Relaxed point defects in Ba3SnS5 (P4/ncc)

Each is one defect in a periodic cell, named by the atoms that it adds and removes. Nearby atoms may have rearranged, and its site needn't be the most stable one. Unless it was free, the lattice is the bulk crystal's, which may come from another functional.

One S vacancy (Ba24S39Sn8, charge +2), relaxed in r2SCAN:
71
Lattice="8.5008 8.5008 0 -8.5008 8.5008 0 0 0 14.5846" pbc="T T T"
Sn -2.064 2.143 0.04
Sn 2.14 6.317 0.041
Sn -6.393 6.438 0.041
Sn -2.187 10.608 0.041
S 3.289 7.802 1.484
S -0.703 9.458 1.485
S 4.953 11.792 1.485
S 0.958 13.455 1.485
S -0.54 1.125 1.555
S 1.121 4.796 1.558
S -5.366 7.956 1.556
S -3.707 11.631 1.556
S -2.125 6.377 3.204
S 6.375 6.378 3.198
Ba -0.909 3.686 3.614
Ba 3.686 5.161 3.612
Ba 0.774 7.757 3.628
Ba -3.34 9.069 3.617
Ba 4.992 9.276 3.627
Ba -0.745 11.976 3.623
Ba 3.476 13.5 3.624
Ba 0.566 16.093 3.613
S 2.126 10.629 3.902
S -0.679 1.008 5.707
S 1.005 4.927 5.71
S -5.258 7.827 5.708
S -3.578 11.747 5.71
S -3.368 3.538 5.82
S 3.537 7.616 5.819
S -0.882 9.218 5.82
S 0.71 13.635 5.82
Ba 2.125 10.628 7.094
Sn -6.426 6.446 7.248
Sn -2.196 10.579 7.249
Sn -2.056 2.176 7.25
Sn 2.174 6.306 7.25
Ba 2.126 2.127 7.681
Ba -2.125 6.376 7.663
Ba 6.376 6.375 7.665
S -5.118 5.127 8.735
S 0.867 7.627 8.736
S 5.122 9.372 8.736
S -0.876 11.885 8.736
S -0.799 3.454 8.804
S 3.455 5.054 8.804
S -3.449 9.3 8.804
S 0.796 16.199 8.805
S -2.127 6.376 10.875
S 6.374 6.377 10.878
Ba -5.021 7.725 10.95
Ba 3.511 7.786 10.939
Ba -0.716 9.24 10.938
Ba 4.965 12.014 10.941
Ba 0.736 13.466 10.941
S 2.124 2.127 10.966
Ba 0.77 5.031 10.953
Ba 7.723 9.273 10.951
Ba -3.474 11.982 10.953
S 2.126 10.626 11.131
S -0.889 3.508 13.076
S 3.506 5.141 13.078
S -5.006 5.205 13.141
S 0.749 7.548 13.143
S -3.364 9.247 13.077
S 5.202 9.254 13.143
S -0.952 11.994 13.142
S 0.744 16.115 13.078
Ba 2.126 2.127 14.229
Ba -2.129 6.377 14.449
Ba 6.374 6.376 14.446
Ba 2.125 10.626 14.452

One S vacancy (Ba24S39Sn8, charge -2), relaxed in r2SCAN:
71
Lattice="8.5008 8.5008 0 -8.5008 8.5008 0 0 0 14.5846" pbc="T T T"
Ba 6.263 6.445 0.142
Sn 6.264 10.607 0.064
Sn 2.022 14.894 0.057
S 1.054 4.839 1.399
S -3.765 11.718 1.388
S 3.269 7.765 1.504
S -5.517 7.971 1.501
S -0.683 9.609 1.468
S 4.589 11.501 1.468
S -0.828 1.025 1.635
S 1.024 13.349 1.567
S -2.264 6.187 2.765
S 6.299 6.301 3.353
Ba 0.524 7.632 3.494
Ba -3.656 9.182 3.535
Ba -0.679 3.613 3.673
Ba 3.524 4.814 3.685
Ba 3.534 13.379 3.669
Ba 4.836 9.158 3.774
Ba -0.715 11.943 3.775
Ba 0.636 16.244 3.773
S 1.988 2.035 4.156
S 2.047 10.382 4.414
S -1.522 8.428 5.438
S 1.027 5.334 5.698
S -4.899 7.373 5.716
S -3.24 11.837 5.746
S -3.072 3.604 5.753
S 7.116 8.766 5.941
S 0.694 13.652 5.954
Sn 2.556 6.822 7.005
Sn -1.518 10.391 7.016
Sn -6.359 6.461 7.308
Sn 6.382 10.558 7.293
Ba -5.96 10.824 7.269
Ba -2.019 6.336 7.563
Ba 1.91 10.939 7.635
Ba -2.097 14.465 7.597
S -0.594 3.24 8.683
S 0.956 7.795 8.669
S -3.188 9.421 8.693
S 3.355 5.146 8.751
S -7.378 8.025 8.751
S 4.768 9.745 8.833
S -5.124 5.143 8.868
S -0.773 12.064 9.202
S 6.386 6.574 10.68
Ba 0.816 4.994 10.821
S -2.032 6.331 10.836
Ba -4.835 7.898 10.788
Ba -0.663 9.319 10.816
Ba -0.722 0.793 10.921
Ba 3.516 7.789 10.859
Ba -3.412 12.091 10.852
Ba -3.54 3.556 11.025
Ba 0.775 13.665 11.054
S -6.33 10.664 11.204
S 2.146 10.716 11.236
S 3.59 5.258 13.006
S -3.189 9.258 13.021
S -0.969 3.473 13.135
S -4.973 5.4 13.092
S 0.787 7.601 13.071
S 5.193 9.206 13.064
S -0.987 12.24 13.191
S 0.524 16.108 13.245
Ba -2.064 6.441 14.295
Ba 2.003 2.082 14.372
Ba 2.032 10.563 14.359
Sn 2.171 6.342 14.546
Sn -2.154 10.722 14.566

One Ba vacancy (Ba23S40Sn8, charge -2), relaxed in r2SCAN:
71
Lattice="8.5008 8.5008 0 -8.5008 8.5008 0 0 0 14.5846" pbc="T T T"
Sn 2.118 6.34 0.004
Sn -2.119 10.609 0.05
Ba 2.049 10.468 0.052
Ba 6.338 6.343 0.162
Ba -2.055 6.448 0.254
S 1.002 4.774 1.355
S 3.453 7.697 1.384
S 0.978 13.399 1.447
S -0.678 1.052 1.475
S -5.308 7.845 1.52
S 4.819 11.68 1.461
S -3.58 11.806 1.492
S -0.75 9.414 1.556
S -2.246 6.303 3.324
S -2.111 14.866 3.33
Ba -0.724 3.621 3.642
Ba -5.016 5.02 3.645
Ba 3.382 5.123 3.645
Ba -7.814 7.817 3.648
Ba -3.452 9.2 3.641
Ba 4.882 9.229 3.651
Ba -0.695 11.955 3.653
S -6.364 10.614 3.964
S 2.201 10.749 3.967
S -0.908 9.254 5.738
S -3.177 3.683 5.83
S -4.889 7.523 5.847
S 7.45 9.179 5.818
S -3.305 12.08 5.798
S 0.664 13.81 5.771
S 0.81 5.053 5.907
S 3.736 7.5 5.937
Ba 2.055 10.563 7.038
Ba 2.159 2.169 7.131
Ba -1.963 6.451 7.24
Sn -2.107 10.621 7.242
Sn -2.144 2.156 7.317
Sn -6.356 6.364 7.3
Sn 2.167 6.388 7.287
Ba -2.087 14.837 7.385
S 0.966 7.834 8.744
S -0.631 3.174 8.833
S -7.47 7.839 8.78
S -3.555 9.531 8.78
S 4.847 9.591 8.804
S -0.684 11.776 8.767
S 3.139 13.315 8.783
S 3.259 4.977 8.859
S -2.12 6.384 10.445
S 6.387 6.389 10.558
Ba -0.71 0.714 10.937
Ba -3.542 3.545 10.941
Ba 0.723 4.978 10.941
Ba -4.946 7.788 10.914
Ba 3.526 7.781 10.934
Ba -0.726 9.23 10.938
Ba -3.517 12.021 10.939
Ba 0.715 13.451 10.964
S 2.117 2.117 11.319
S 2.12 10.625 11.432
S 3.527 5.247 13.017
S 5.33 9.133 13.044
S -1.08 3.65 13.074
S -4.81 5.365 13.097
S 0.67 7.537 13.132
S -3.267 9.181 13.109
S -1.025 12.054 13.097
S 0.665 15.974 13.096
Ba -6.34 10.594 14.493
Sn -6.36 6.362 14.578
Sn 6.346 10.646 14.56

One Ba vacancy (Ba23S40Sn8, charge -1, atomic moments summing to 0.6 μB), relaxed in r2SCAN:
71
Lattice="8.5008 8.5008 0 -8.5008 8.5008 0 0 0 14.5846" pbc="T T T"
Sn 2.103 6.355 0.019
Sn 2.134 14.856 0.009
Ba 6.312 6.352 0.13
Ba -2.085 6.45 0.098
Sn -2.115 10.604 0.063
S 0.96 4.802 1.368
S 3.424 7.734 1.395
S -0.686 1.019 1.492
S -5.254 7.811 1.52
S 4.854 11.699 1.477
S -3.574 11.828 1.495
S 1.03 13.366 1.484
S -0.752 9.396 1.571
S -2.24 6.331 3.282
S -2.111 14.875 3.32
Ba -4.951 4.953 3.647
Ba 3.36 5.146 3.645
Ba -7.772 7.775 3.647
Ba 4.957 9.184 3.643
Ba -0.767 12.008 3.64
Ba -0.677 3.546 3.651
Ba -3.505 9.273 3.652
S -6.37 10.613 3.976
S 2.171 10.742 4.012
S -0.896 9.254 5.723
S -3.197 3.646 5.813
S -4.854 7.47 5.811
S 7.486 9.186 5.804
S -3.322 12.077 5.795
S 0.697 13.759 5.772
S 0.773 5.082 5.895
S 3.707 7.542 5.927
Ba 2.151 2.195 7.165
Sn -2.102 10.618 7.23
Ba 2.054 10.59 7.195
Sn -2.131 2.139 7.306
Sn -6.348 6.371 7.283
Sn 2.151 6.402 7.274
Ba -1.987 6.437 7.358
Ba -2.093 14.839 7.406
S -0.666 3.218 8.823
S 3.27 4.994 8.836
S -7.485 7.842 8.752
S 0.945 7.823 8.752
S -3.537 9.495 8.762
S 4.88 9.565 8.802
S -0.707 11.797 8.764
S 3.189 13.367 8.79
S -2.118 6.385 10.547
S 6.388 6.39 10.588
Ba -0.715 0.719 10.938
Ba -3.529 3.533 10.941
Ba 0.737 4.979 10.946
Ba -4.964 7.784 10.915
Ba 3.525 7.765 10.929
Ba -0.737 9.241 10.937
Ba -3.518 12.022 10.939
Ba 0.72 13.468 10.963
S 2.114 2.117 11.287
S 2.12 10.621 11.325
S 3.509 5.235 13.04
S -1.057 3.622 13.076
S -4.864 5.317 13.087
S 0.679 7.559 13.125
S -3.293 9.21 13.111
S 5.287 9.167 13.052
S -0.985 12.031 13.116
S 0.661 15.991 13.125
Ba 2.061 10.494 14.516
Ba -6.34 10.599 14.469
Sn 6.362 10.634 14.57

One Sn vacancy (Ba24S40Sn7, charge -4), relaxed in r2SCAN:
71
Lattice="8.5008 8.5008 0 -8.5008 8.5008 0 0 0 14.5846" pbc="T T T"
Sn 2.129 6.376 0.042
Sn 6.376 10.622 0
Ba -2.157 6.95 0.13
Ba -2.086 14.304 0.131
S -0.504 1.209 1.484
S 1.033 4.892 1.49
S -5.214 7.76 1.513
S 3.224 7.856 1.495
S 4.759 11.54 1.484
S 0.97 13.494 1.514
S -0.791 9.38 1.64
S -3.451 11.873 1.64
S -2.16 6.306 3.36
S 6.416 6.446 3.363
Ba -3.45 9.299 3.524
Ba -0.795 11.953 3.523
Ba -0.715 3.55 3.628
Ba 3.536 4.956 3.609
Ba -7.778 7.811 3.595
Ba 0.72 7.796 3.611
Ba 4.97 9.203 3.633
Ba 3.534 13.441 3.592
S 2.112 2.121 4.123
S 2.145 10.629 4.125
S -3.212 3.593 5.793
S -4.902 7.489 5.751
S -1.005 9.146 5.83
S 7.471 9.16 5.795
S -3.244 12.108 5.834
S 0.664 13.764 5.751
S 0.654 5.244 5.87
S 3.61 7.505 5.873
Sn -6.37 6.377 7.243
Sn -2.124 2.126 7.293
Ba 2.14 2.159 7.251
Ba -2.151 6.387 7.337
Sn 2.128 6.377 7.342
Sn -2.124 10.626 7.293
Ba 2.114 10.595 7.251
Ba -2.087 14.863 7.332
S -7.502 7.853 8.715
S 3.259 13.397 8.712
S -0.658 3.221 8.792
S 3.24 4.911 8.836
S 1.008 7.841 8.832
S -3.604 9.508 8.755
S 4.907 9.541 8.794
S -0.641 11.745 8.752
S -2.119 6.36 10.466
S 6.375 6.393 10.459
Ba -0.698 0.719 10.955
Ba 0.693 4.97 10.996
Ba -4.952 7.784 10.975
Ba 3.563 7.779 10.989
Ba 4.952 12.035 10.955
Ba 0.707 13.469 10.976
Ba -0.796 9.298 11.062
Ba -3.449 11.955 11.063
S 2.059 2.164 11.223
S 2.197 10.587 11.226
S -3.37 9.297 12.946
S -0.876 11.956 12.945
S -1.209 3.736 13.098
S 3.513 5.219 13.072
S -4.889 5.281 13.094
S 0.744 7.536 13.073
S 5.464 8.998 13.106
S 0.648 15.973 13.093
Sn -6.373 6.376 14.544
Ba 1.554 10.59 14.455
Ba -5.797 10.66 14.457

One Sn vacancy (Ba24S40Sn7, charge -3, atomic moments summing to 0.6 μB), loosely relaxed in r2SCAN:
71
Lattice="8.5008 8.5008 0 -8.5008 8.5008 0 0 0 14.5846" pbc="T T T"
Sn 2.129 6.376 0.017
Ba -2.117 6.892 0.144
Ba -2.124 14.361 0.144
S -0.499 1.211 1.473
S 1.032 4.895 1.477
S -5.239 7.811 1.472
S 3.222 7.856 1.481
S 4.747 11.538 1.467
S 0.992 13.443 1.472
S -0.796 9.392 1.636
S -3.45 11.86 1.635
S -2.169 6.305 3.318
S 6.424 6.445 3.321
Ba -3.456 9.299 3.513
Ba -0.79 11.953 3.512
Ba -0.72 3.553 3.63
Ba 3.55 4.957 3.606
Ba -7.775 7.808 3.592
Ba 0.706 7.794 3.608
Ba 4.975 9.199 3.632
Ba 3.531 13.445 3.589
S 2.115 2.122 4.07
S 2.141 10.629 4.069
S -3.238 3.58 5.81
S -4.903 7.481 5.757
S -1.026 9.13 5.823
S 7.495 9.169 5.813
S -3.222 12.123 5.827
S 0.663 13.772 5.755
S 0.637 5.257 5.859
S 3.626 7.494 5.863
Ba 2.128 2.139 7.182
Ba 2.129 10.615 7.18
Sn -2.123 2.125 7.308
Sn -6.372 6.377 7.258
Ba -2.158 6.388 7.345
Sn 2.129 6.377 7.321
Sn -2.122 10.626 7.282
Ba -2.081 14.862 7.341
S -3.625 9.53 8.741
S -0.616 11.723 8.738
S -0.652 3.221 8.801
S 3.195 4.879 8.813
S -7.449 7.865 8.76
S 1.055 7.872 8.809
S 4.904 9.539 8.805
S 3.207 13.387 8.757
S -2.126 6.392 10.481
S -2.119 14.863 10.476
Ba -0.686 0.703 10.967
Ba 0.691 4.957 10.997
Ba 3.565 7.794 10.993
Ba -4.918 7.863 11.006
Ba -0.743 9.259 10.972
Ba -3.5 11.996 10.972
Ba 4.939 12.052 10.967
Ba 0.674 13.391 11.007
S 2.072 2.146 11.347
S 2.187 10.606 11.352
S -3.176 9.48 12.974
S -1.068 11.774 12.973
S -1.213 3.744 13.105
S 3.545 5.245 13.064
S -4.799 5.403 13.092
S 0.712 7.507 13.065
S 5.472 8.984 13.113
S 0.561 15.854 13.09
Sn -6.372 6.376 14.541
Ba 1.613 10.502 14.563
Sn 6.375 10.621 14.582
Ba -5.86 10.749 14.563

One interstitial S atom (Ba24S41Sn8, charge -2), loosely relaxed in r2SCAN:
73
Lattice="8.5008 8.5008 0 -8.5008 8.5008 0 0 0 14.5846" pbc="T T T"
Sn -6.413 6.546 0.044
Sn 6.392 10.576 0.009
Ba -2.094 14.599 0.133
Sn -1.886 10.22 0.227
S 0.852 4.907 1.392
S 4.983 11.894 1.402
S -0.652 1.06 1.532
S 3.282 7.706 1.513
S -5.531 8.145 1.513
S -2.064 8.104 1.458
S 0.202 10.335 1.502
S -3.385 11.697 1.522
S 0.963 13.637 1.542
S 6.324 6.406 3.302
Ba 0.421 7.882 3.307
Ba 3.487 4.979 3.602
Ba -0.76 3.529 3.706
Ba -3.667 9.245 3.742
Ba 4.897 9.24 3.667
Ba -0.766 12.095 3.716
Ba 3.455 13.431 3.693
Ba 0.659 16.281 3.678
S -2.257 6.221 4.024
S 2.043 2.177 4.135
S 2.169 10.627 4.227
S 0.729 5.372 5.708
S -5.083 7.525 5.832
S 7.457 9.104 5.832
S -0.976 9.268 5.773
S -3.345 3.467 5.859
S 3.778 7.46 5.907
S -3.337 12.119 5.866
S 0.578 13.746 5.876
Ba -2.128 6.383 7.098
Sn 2.174 6.389 7.256
Ba -6.375 10.615 7.297
Sn -2.144 10.645 7.279
Ba 2.12 10.589 7.315
Sn 6.345 10.56 7.306
Sn 2.036 14.876 7.339
Ba -2.138 14.829 7.468
S -0.715 3.282 8.736
S -3.546 9.421 8.75
S 3.25 4.926 8.804
S -7.586 7.814 8.837
S 0.961 7.764 8.774
S -0.721 11.77 8.805
S 3.215 13.459 8.813
S 4.98 9.439 8.881
S 6.326 6.343 10.648
S -2.13 6.332 10.701
Ba 0.749 4.957 10.847
Ba 4.962 12.013 10.838
Ba 3.501 7.707 10.933
Ba -5.023 7.785 10.917
Ba 7.704 9.21 10.935
Ba -0.768 9.254 10.918
Ba -3.506 11.958 10.984
Ba 0.641 13.464 11.02
S 2.088 2.126 11.1
S 2.158 10.617 11.053
S -0.923 3.322 12.935
S -3.354 9.338 12.943
S -5.123 5.248 13.038
S 0.775 7.559 12.993
S 3.497 5.166 13.092
S 5.185 9.13 13.143
S -1 11.873 13.064
S 0.623 16.058 13.06
Ba -2.139 6.154 13.902
Ba 2.353 10.782 14.165
Ba -6.278 10.686 14.325
Sn 2.083 6.367 14.577

One interstitial S atom (Ba24S41Sn8, charge -1, atomic moments summing to 0.7 μB), loosely relaxed in r2SCAN:
73
Lattice="8.5008 8.5008 0 -8.5008 8.5008 0 0 0 14.5846" pbc="T T T"
Sn 2.052 6.378 0.024
Sn -1.802 10.194 0.162
Ba -2.153 14.624 0.161
S -0.672 0.997 1.431
S 1.056 4.765 1.431
S -5.187 7.807 1.436
S 3.397 7.663 1.484
S -3.309 11.635 1.532
S 4.918 11.817 1.455
S 0.855 13.599 1.508
S 0.242 10.106 1.611
S -1.654 7.563 2.162
S 6.357 6.401 3.338
Ba 3.543 4.921 3.533
Ba -0.681 3.468 3.597
Ba 4.957 9.253 3.637
Ba 3.368 13.403 3.644
Ba 0.689 16.278 3.608
S -2.234 6.262 3.691
Ba 0.893 7.936 3.692
Ba -3.66 9.29 3.746
Ba -0.751 12.043 3.72
S 2.071 2.108 4.029
S 2.238 10.664 4.386
S 7.465 9.247 5.743
S -3.129 3.788 5.772
S 0.686 5.194 5.8
S -4.96 7.43 5.785
S 3.657 7.384 5.773
S -1.042 9.205 5.795
S -3.374 12.084 5.825
S 0.546 13.829 5.829
Sn -2.157 2.202 7.23
Ba 2.063 2.213 7.237
Sn 2.135 6.354 7.256
Sn -2.204 10.638 7.275
Sn 2.034 14.93 7.29
Ba -2.105 6.437 7.418
Ba 6.329 6.402 7.408
Ba 2.011 10.653 7.5
S -7.625 7.913 8.722
S 4.93 9.488 8.703
S -0.772 3.317 8.8
S 3.27 4.977 8.822
S 0.906 7.73 8.768
S -3.605 9.437 8.75
S -0.825 11.814 8.796
S 3.161 13.512 8.813
S 6.324 6.402 10.616
S -2.183 6.37 10.698
Ba 4.938 12.021 10.828
Ba 0.725 4.988 10.935
Ba 3.515 7.735 10.898
Ba -5.118 7.796 10.873
Ba -0.821 9.257 10.932
Ba 7.699 9.262 10.928
S 2.103 10.603 10.941
Ba -3.542 11.988 11.007
Ba 0.599 13.495 10.98
S 2.036 2.161 11.153
S -3.488 9.315 12.893
S -1.076 3.546 12.998
S -5.173 5.177 12.983
S 3.472 5.217 13.079
S 0.709 7.598 13.074
S 5.144 9.245 13.054
S -0.95 11.87 13.069
S 0.636 16.088 13.065
Ba -2.374 6.414 13.982
Ba 2.26 10.728 14.092
Ba -6.176 10.607 14.364
Sn 6.35 10.626 14.566
Sn 2.049 14.945 14.58

One interstitial Ba atom (Ba25S40Sn8, charge +2), loosely relaxed in r2SCAN:
73
Lattice="8.5008 8.5008 0 -8.5008 8.5008 0 0 0 14.5846" pbc="T T T"
Sn -2.003 2.094 0.006
Sn -6.342 6.502 0.029
Sn -2.251 10.619 0.007
Ba 2.102 10.659 0.097
Ba -2.138 6.317 0.186
Ba 6.341 6.429 0.226
S -3.387 3.423 1.403
S 1.047 4.671 1.45
S 3.276 7.648 1.499
S -0.847 9.382 1.457
S -3.751 11.674 1.533
S 0.812 13.687 1.475
S -4.896 7.505 1.65
Ba -6.533 10.069 1.576
S 7.527 9.281 1.732
S -2.047 6.338 3.46
S -2.203 14.796 3.456
Ba 0.754 7.738 3.614
Ba 4.918 9.241 3.618
S 2.091 10.63 3.616
Ba -0.769 11.965 3.59
Ba 3.503 13.435 3.6
Ba -0.849 3.543 3.814
Ba 3.518 4.99 3.787
Ba -3.388 9.126 3.888
Ba 0.581 16.016 3.971
S -6.427 10.488 4.301
S -3.461 3.49 5.811
S 0.757 5.186 5.85
S -4.962 7.344 5.821
S 3.431 7.694 5.769
S 7.367 9.164 5.831
S -0.769 9.269 5.788
S -3.259 11.982 5.848
S 0.698 13.481 5.872
Ba 2.113 10.602 7.028
Sn 2.096 6.491 7.299
Sn -1.993 10.613 7.307
Sn 6.235 10.606 7.316
Sn 2.121 14.709 7.335
Ba -2.144 6.34 7.434
Ba -6.328 10.666 7.381
Ba 6.326 6.39 7.452
S -7.571 7.681 8.747
S -3.382 9.351 8.736
S -0.842 3.312 8.753
S 3.394 5.182 8.774
S 0.854 7.845 8.795
S 4.859 9.428 8.823
S -0.628 11.796 8.839
S 3.293 13.34 8.855
S 2.171 2.21 10.471
Ba 0.6 5.154 10.71
S -2.177 6.349 10.685
Ba -3.306 12.129 10.715
S -2.051 14.902 10.681
Ba -4.944 7.691 10.813
Ba 7.723 9.18 10.85
Ba 3.477 7.827 10.987
Ba -0.737 9.24 11.042
Ba 4.96 11.953 11.043
Ba 0.778 13.44 11.037
S 2.083 10.599 11.496
S -0.761 3.389 13.007
S 3.697 5.347 12.993
S -3.457 9.319 13.002
S -5.065 5.264 13.071
S 5.286 9.177 13.144
Ba 2.372 2.616 13.202
S 0.59 7.337 13.156
S -1.076 12.122 13.192
S -7.51 8.106 13.285
Sn 2.128 6.24 14.575

One interstitial Ba atom (Ba25S40Sn8, charge +1, atomic moments summing to 0.6 μB), relaxed in r2SCAN:
73
Lattice="8.5008 8.5008 0 -8.5008 8.5008 0 0 0 14.5846" pbc="T T T"
Sn -1.614 2.087 0.01
Sn -6.342 6.498 0.03
Sn -2.282 10.65 0.006
Ba 2.303 10.641 0.105
Ba -2.091 6.207 0.174
Ba 6.36 6.486 0.303
S -3.223 3.327 1.415
S 0.998 4.647 1.399
S -0.838 9.378 1.395
S 3.279 7.593 1.536
Ba -6.572 9.992 1.547
S 0.864 13.666 1.502
S -4.834 7.493 1.593
S -3.753 11.622 1.615
S 7.564 9.062 1.965
S -2.024 6.331 3.469
Ba 3.572 13.392 3.518
Ba 0.742 7.755 3.596
Ba 4.941 9.22 3.616
S 2.101 10.623 3.601
Ba -0.767 11.94 3.573
S -2.222 14.718 3.556
Ba -0.835 3.488 3.814
Ba 3.493 4.96 3.794
Ba -3.402 9.113 3.882
Ba 0.594 15.969 4.055
S -6.415 10.472 4.303
S -3.469 3.48 5.8
S 0.74 5.221 5.849
S -4.964 7.264 5.782
S 3.417 7.702 5.751
S -0.783 9.256 5.793
S -3.255 11.961 5.844
S 7.349 9.146 5.867
S 0.652 13.433 5.925
Ba 2.113 10.608 7.031
Sn 2.089 6.523 7.299
Sn -2.003 10.604 7.319
Sn 6.209 10.603 7.323
Sn 2.104 14.69 7.334
Ba 2.166 2.184 7.387
Ba -2.179 6.336 7.378
Ba 6.3 6.366 7.406
S -0.849 3.326 8.715
S -7.532 7.718 8.735
S -3.445 9.366 8.708
S 3.394 5.195 8.752
S 0.918 7.934 8.798
S 4.811 9.464 8.838
S -0.653 11.755 8.884
S 3.261 13.326 8.861
S 2.141 2.228 10.469
Ba 0.597 5.227 10.618
S -2.197 6.435 10.588
S -2.049 14.908 10.616
Ba -4.96 7.728 10.832
Ba 7.691 9.212 10.828
Ba -3.366 12.126 10.756
Ba 4.949 11.983 11.044
Ba 3.544 7.846 11.077
Ba -0.757 9.253 11.064
Ba 0.756 13.439 11.056
S 2.07 10.602 11.537
S -0.911 3.66 12.721
S 3.717 5.313 13.043
S -3.564 9.473 12.968
S -5.062 5.271 13.069
S 0.641 7.365 13.137
Ba 2.086 2.701 13.197
S 5.375 9.249 13.213
S -1.138 12.206 13.219
S -7.553 8.069 13.283
Sn 2.127 6.232 14.575

One interstitial Sn atom (Ba24S40Sn9, charge +4), relaxed in r2SCAN:
73
Lattice="8.5008 8.5008 0 -8.5008 8.5008 0 0 0 14.5846" pbc="T T T"
Sn 2.188 6.257 0.04
Sn -1.86 2.109 0.076
Sn -6.339 6.396 0.059
Sn -2.251 10.538 0.058
S 3.421 7.8 1.383
S -3.762 11.727 1.45
S 5.136 11.784 1.497
S 1.092 13.334 1.49
S -0.259 1.182 1.627
S -5.159 7.816 1.6
S -0.9 9.251 1.582
S 1.262 4.761 1.655
S -2.024 14.841 2.984
S -2.002 6.303 3.171
Ba 3.851 5.355 3.538
Ba 1.026 7.832 3.515
Ba -5.552 10.22 3.543
Sn -2.655 8.553 3.573
Ba 5.072 9.283 3.595
Ba -0.782 11.878 3.572
Ba 3.514 13.433 3.627
Ba 0.566 15.851 3.564
Ba -0.857 3.595 3.654
S 2.164 10.61 3.894
S 1.723 3.86 5.442
S -0.701 0.789 5.642
S -3.419 11.785 5.632
S -5.131 7.78 5.656
S -0.995 8.864 5.698
S -3.288 3.469 5.795
S 0.544 5.524 5.821
S 3.659 7.582 5.79
S 0.796 13.528 5.764
Sn -2.148 10.454 7.135
Sn -1.984 2.056 7.215
Sn -6.381 6.401 7.185
Ba 2.274 10.705 7.179
Sn 2.236 6.524 7.345
Ba -2.075 14.779 7.634
Ba -2.206 6.284 7.719
Ba -6.314 10.412 7.884
S -0.777 11.732 8.618
S 3.365 5.017 8.749
S 5.16 9.311 8.726
S 3.387 13.558 8.711
S -0.723 3.357 8.754
S 0.984 7.891 8.772
S -3.375 9.257 8.784
S 0.82 16.079 8.793
S -2.088 14.782 10.841
Ba -3.461 3.469 10.937
Ba 0.8 5.017 10.912
S -2.074 6.335 10.868
Ba -4.981 7.642 10.934
Ba 7.773 9.193 10.934
Ba -3.433 11.946 10.894
Ba 0.759 13.379 10.931
Ba 3.585 7.792 10.996
Ba -0.672 9.214 11.004
S -6.322 10.572 10.963
S 2.207 10.608 11.183
S 3.495 5.117 13
S -0.775 3.495 13.074
S -4.984 5.167 13.116
S -3.367 9.201 13.05
S 0.788 16.066 13.1
S 0.761 7.52 13.208
S 5.374 9.237 13.18
S -0.898 11.85 13.202
Ba -6.327 10.623 14.049
Ba -2.131 6.32 14.309
Ba -2.109 14.772 14.306
Ba 2.292 10.645 14.4

One interstitial Sn atom (Ba24S40Sn9, charge +2), loosely relaxed in r2SCAN:
73
Lattice="8.5008 8.5008 0 -8.5008 8.5008 0 0 0 14.5846" pbc="T T T"
Sn -1.933 2.089 0.022
Ba -2.06 6.32 0.029
Sn 2.14 6.251 0
Sn -6.417 6.53 0.038
Sn -2.256 10.616 0.013
Ba 6.376 6.42 0.11
Ba 2.152 10.628 0.113
S 5.135 11.847 1.437
S 0.861 13.557 1.438
S 1 4.829 1.539
S 3.331 7.675 1.469
S -0.789 9.444 1.454
S -3.803 11.596 1.546
S -0.786 0.822 1.724
S -5.342 7.799 1.784
Sn -6.586 10.25 1.848
S -2.13 6.376 3.284
S -2.182 14.783 3.364
Ba 0.748 7.727 3.566
Ba 4.965 9.228 3.609
S 2.124 10.617 3.644
Ba -0.752 11.958 3.599
Ba 3.497 13.458 3.573
Ba 3.558 5.042 3.732
Ba -0.906 3.615 3.757
Ba -3.363 9.116 3.808
Ba 0.563 15.984 3.917
S -6.458 10.512 4.203
S -3.453 3.517 5.799
S 0.748 5.188 5.808
S -4.992 7.436 5.816
S 3.459 7.676 5.766
S 7.436 9.208 5.832
S -0.771 9.257 5.778
S -3.321 11.926 5.822
S 0.739 13.471 5.852
Ba 2.125 10.6 7.004
Sn 2.093 6.47 7.274
Sn -2.008 10.604 7.29
Sn 6.251 10.632 7.3
Sn 2.133 14.729 7.317
Ba -2.148 6.348 7.537
Ba 6.335 6.382 7.489
Ba -6.339 10.614 7.45
S -0.838 3.351 8.749
S 3.373 5.136 8.746
S -7.6 7.654 8.742
S 0.871 7.822 8.791
S -3.362 9.334 8.756
S 4.877 9.45 8.814
S -0.663 11.832 8.81
S 3.342 13.396 8.848
S -6.335 10.654 10.54
S 6.404 6.403 10.676
Ba -3.372 12.099 10.733
Ba 0.678 5.1 10.769
S -2.136 6.347 10.754
Ba -4.945 7.687 10.823
Ba 7.713 9.21 10.816
Ba 3.491 7.827 11.005
Ba -0.711 9.261 11.029
Ba 0.758 13.476 11.046
Ba 4.954 11.979 11.072
S 2.106 10.646 11.497
S -0.738 3.42 13.037
S 3.62 5.25 12.995
S -3.373 9.205 13.041
S 0.679 7.407 13.125
S -7.664 7.84 13.095
S 5.334 9.193 13.15
S -1.148 12.123 13.148
S -4.945 5.361 13.19
Ba 2.381 2.403 13.404
